Relaxed structures: R3m GeTe(11-20) on F-43m InP(100)

4 cells of GeTe(11-20) on 6 of InP(100), with [2-201] along [001]; the film is strained by +3.3% and −3.0% in the plane and −0.8% along its normal. The learned potential PET-MAD placed the film on the substrate, for up to three pairs of terminations. DFT then relaxed up to 6 Å on each side of the interface, with the rest of the substrate held and the rest of the film rigid, and the same atoms of each slab alone.

The strained slab of R3m GeTe(11-20) alone (44 Ge and 44 Te atoms), relaxed in r2SCAN+rVV10:
88
Lattice="4.162 4.162 0 -12.4861 12.4861 0 0 0 34.56" pbc="T T F"
Te -1.453 2.804 6.911
Te -4.574 5.926 6.911
Te -7.695 9.047 6.911
Te -10.817 12.168 6.911
Ge 0.849 5.092 7.214
Ge -2.272 8.214 7.215
Ge -5.394 11.336 7.215
Ge -8.516 14.457 7.214
Ge 0.101 1.441 8.775
Ge -3.02 4.563 8.775
Ge -6.142 7.685 8.775
Ge -9.264 10.806 8.775
Te 2.254 3.315 8.983
Te -0.867 6.437 8.983
Te -3.989 9.559 8.983
Te -7.111 12.68 8.983
Te -1.408 2.833 11.057
Te -4.529 5.955 11.057
Te -7.651 9.076 11.057
Te -10.773 12.197 11.057
Ge 0.648 5.249 11.194
Ge -2.473 8.37 11.194
Ge -5.595 11.492 11.193
Ge -8.717 14.613 11.193
Ge 0.012 1.603 13.132
Te 2.205 3.378 13.14
Ge -3.109 4.725 13.132
Te -0.917 6.5 13.14
Ge -6.231 7.846 13.132
Te -4.038 9.622 13.14
Ge -9.352 10.968 13.132
Te -7.16 12.743 13.14
Te -1.437 2.858 15.211
Ge 0.533 5.245 15.203
Te -4.559 5.98 15.211
Ge -2.589 8.367 15.203
Te -7.68 9.101 15.211
Ge -5.711 11.488 15.203
Te -10.802 12.223 15.211
Ge -8.832 14.61 15.203
Ge 0.012 1.603 17.274
Te 2.205 3.378 17.282
Ge -3.109 4.725 17.274
Te -0.917 6.5 17.282
Ge -6.231 7.846 17.274
Te -4.038 9.622 17.282
Ge -9.352 10.968 17.274
Te -7.16 12.743 17.282
Ge 0.533 5.245 19.345
Ge -2.589 8.367 19.345
Ge -5.711 11.488 19.345
Ge -8.832 14.61 19.345
Te -1.437 2.858 19.353
Te -4.559 5.98 19.353
Te -7.68 9.101 19.353
Te -10.802 12.223 19.353
Ge 0.012 1.603 21.416
Te 2.205 3.378 21.424
Ge -3.109 4.725 21.416
Te -0.917 6.5 21.424
Ge -6.231 7.846 21.416
Te -4.038 9.622 21.424
Ge -9.352 10.968 21.416
Te -7.16 12.743 21.424
Ge 0.641 5.237 23.378
Ge -2.481 8.358 23.378
Ge -5.602 11.48 23.378
Ge -8.724 14.601 23.378
Te -1.418 2.836 23.483
Te -4.54 5.957 23.483
Te -7.661 9.079 23.483
Te -10.783 12.2 23.483
Te 2.241 3.312 25.58
Te -0.88 6.434 25.58
Te -4.002 9.555 25.58
Te -7.123 12.677 25.58
Ge 0.089 1.437 25.817
Ge -3.033 4.559 25.817
Ge -6.154 7.68 25.817
Ge -9.276 10.802 25.817
Ge 0.802 5.081 27.355
Ge -2.319 8.203 27.355
Ge -5.441 11.325 27.355
Ge -8.562 14.446 27.355
Te -1.456 2.804 27.681
Te -4.578 5.925 27.681
Te -7.699 9.047 27.681
Te -10.821 12.168 27.681

The interface (44 Ge, 48 In, 48 P and 44 Te atoms), relaxed in r2SCAN+rVV10:
184
Lattice="4.162 4.162 0 -12.4861 12.4861 0 0 0 60.48" pbc="T T F"
P 0.004 6.188 7.164
P -4.158 10.35 7.164
P -8.32 14.512 7.164
In -1.606 6.25 8.986
In 1.602 6.253 8.996
In -5.768 10.412 8.986
In -2.56 10.415 8.996
In -9.93 14.574 8.986
In -6.722 14.577 8.996
P -2.086 4.17 10.398
P 2.081 4.167 10.394
P -6.248 8.332 10.398
P -2.081 8.329 10.394
P -10.41 12.494 10.398
P -6.243 12.491 10.394
In -0.003 0.025 11.893
In -0.002 4.137 11.889
In -4.165 4.187 11.893
In -8.328 8.349 11.893
In -4.164 8.3 11.889
In -8.326 12.461 11.889
P 0 2.081 13.357
P -4.162 6.243 13.357
P 0 6.243 13.357
P -8.324 10.405 13.357
P -4.162 10.405 13.357
P -8.324 14.567 13.357
In -2.081 2.081 14.829
In 2.081 2.081 14.829
In -6.243 6.243 14.829
In -2.081 6.243 14.829
In -10.405 10.405 14.829
In -6.243 10.405 14.829
P -2.081 4.162 16.3
P 2.081 4.162 16.3
P -6.243 8.324 16.3
P -2.081 8.324 16.3
P -10.405 12.486 16.3
P -6.243 12.486 16.3
In 0 0 17.772
In -4.162 4.162 17.772
In 0 4.162 17.772
In -8.324 8.324 17.772
In -4.162 8.324 17.772
In -8.324 12.486 17.772
P 0 2.081 19.243
P -4.162 6.243 19.243
P 0 6.243 19.243
P -8.324 10.405 19.243
P -4.162 10.405 19.243
P -8.324 14.567 19.243
In -2.081 2.081 20.715
In 2.081 2.081 20.715
In -6.243 6.243 20.715
In -2.081 6.243 20.715
In -10.405 10.405 20.715
In -6.243 10.405 20.715
P -2.081 4.162 22.186
P 2.081 4.162 22.186
P -6.243 8.324 22.186
P -2.081 8.324 22.186
P -10.405 12.486 22.186
P -6.243 12.486 22.186
In 0 0 23.658
In -4.162 4.162 23.658
In 0 4.162 23.658
In -8.324 8.324 23.658
In -4.162 8.324 23.658
In -8.324 12.486 23.658
P 0 2.081 25.129
P -4.162 6.243 25.129
P 0 6.243 25.129
P -8.324 10.405 25.129
P -4.162 10.405 25.129
P -8.324 14.567 25.129
In -6.271 10.432 26.523
In -2.086 2.111 26.614
In -2.051 10.348 26.622
In -10.404 10.419 26.604
In -10.387 14.507 26.624
In -2.088 6.279 26.657
P -6.261 8.358 27.898
P 2.13 4.157 28.04
P -6.212 12.471 28.004
P -10.362 12.433 28.148
P -2.079 4.181 28.166
P -2.069 8.309 28.238
In -4.281 9.05 29.438
In -4.108 11.891 29.397
In 0.08 3.868 29.5
In -8.178 12.196 29.538
In -8.334 16.616 29.596
In -4.114 4.199 29.732
P -8.501 9.951 30.883
P -5.722 7.557 30.988
P 0.478 1.956 31.054
Te -8.359 14.391 31.424
Te 0.373 6.022 31.51
Ge -4.558 5.777 31.901
Ge -10.109 11.359 32.058
Ge -6.779 9.148 32.333
Te -2.568 8.503 32.439
Ge -1.197 2.73 32.465
Te -5.383 11.343 32.622
Ge -1.019 6.78 33.961
Te -3.179 4.948 34.203
Te -0.357 1.046 34.5
Ge -3.864 9.825 34.479
Ge -7.089 12.501 34.463
Te -9.528 10.495 34.599
Ge 1.85 3.32 34.702
Te -6.22 7.747 34.717
Te 0.208 4.791 36.442
Ge -4.452 6.04 36.435
Ge -10.924 11.987 36.525
Te -9.189 14.273 36.496
Ge -1.521 2.58 36.572
Te -2.674 8.113 36.627
Ge -7.715 9.004 36.643
Te -5.92 11.194 36.617
Te -0.235 1.249 38.633
Ge 2.152 3.219 38.625
Te -3.357 4.371 38.633
Ge -0.97 6.341 38.625
Te -6.478 7.492 38.633
Ge -4.091 9.462 38.625
Te -9.6 10.614 38.633
Ge -7.213 12.584 38.625
Ge -1.49 2.699 40.696
Te 0.285 4.891 40.705
Ge -4.611 5.82 40.696
Te -2.836 8.013 40.705
Ge -7.733 8.942 40.696
Te -5.958 11.134 40.705
Ge -10.854 12.063 40.696
Te -9.079 14.256 40.705
Te -0.235 1.249 42.776
Ge 2.152 3.219 42.767
Te -3.357 4.371 42.776
Ge -0.97 6.341 42.767
Te -6.478 7.492 42.776
Ge -4.091 9.462 42.767
Te -9.6 10.614 42.776
Ge -7.213 12.584 42.767
Ge -1.49 2.699 44.839
Te 0.285 4.891 44.847
Ge -4.612 5.82 44.839
Te -2.836 8.013 44.847
Ge -7.733 8.942 44.839
Te -5.958 11.134 44.847
Ge -10.854 12.063 44.839
Te -9.079 14.256 44.847
Te -0.235 1.249 46.918
Ge 2.152 3.219 46.91
Te -3.357 4.371 46.918
Ge -0.97 6.341 46.91
Te -6.478 7.492 46.918
Ge -4.091 9.462 46.91
Te -9.6 10.614 46.918
Ge -7.213 12.584 46.91
Ge -1.498 2.807 48.871
Ge -4.62 5.928 48.871
Ge -7.741 9.05 48.871
Ge -10.863 12.171 48.871
Te 0.263 4.91 48.977
Te -2.859 8.032 48.977
Te -5.981 11.153 48.977
Te -9.102 14.275 48.977
Te -0.301 1.286 51.074
Te -3.423 4.407 51.074
Te -6.545 7.529 51.074
Te -9.666 10.65 51.074
Ge 1.986 3.295 51.31
Ge -1.136 6.417 51.31
Ge -4.257 9.539 51.31
Ge -7.379 12.66 51.31
Ge -1.654 2.968 52.848
Ge -4.775 6.09 52.848
Ge -7.897 9.211 52.848
Ge -11.018 12.333 52.848
Te 0.231 4.872 53.174
Te -2.891 7.994 53.174
Te -6.012 11.115 53.174
Te -9.134 14.237 53.174
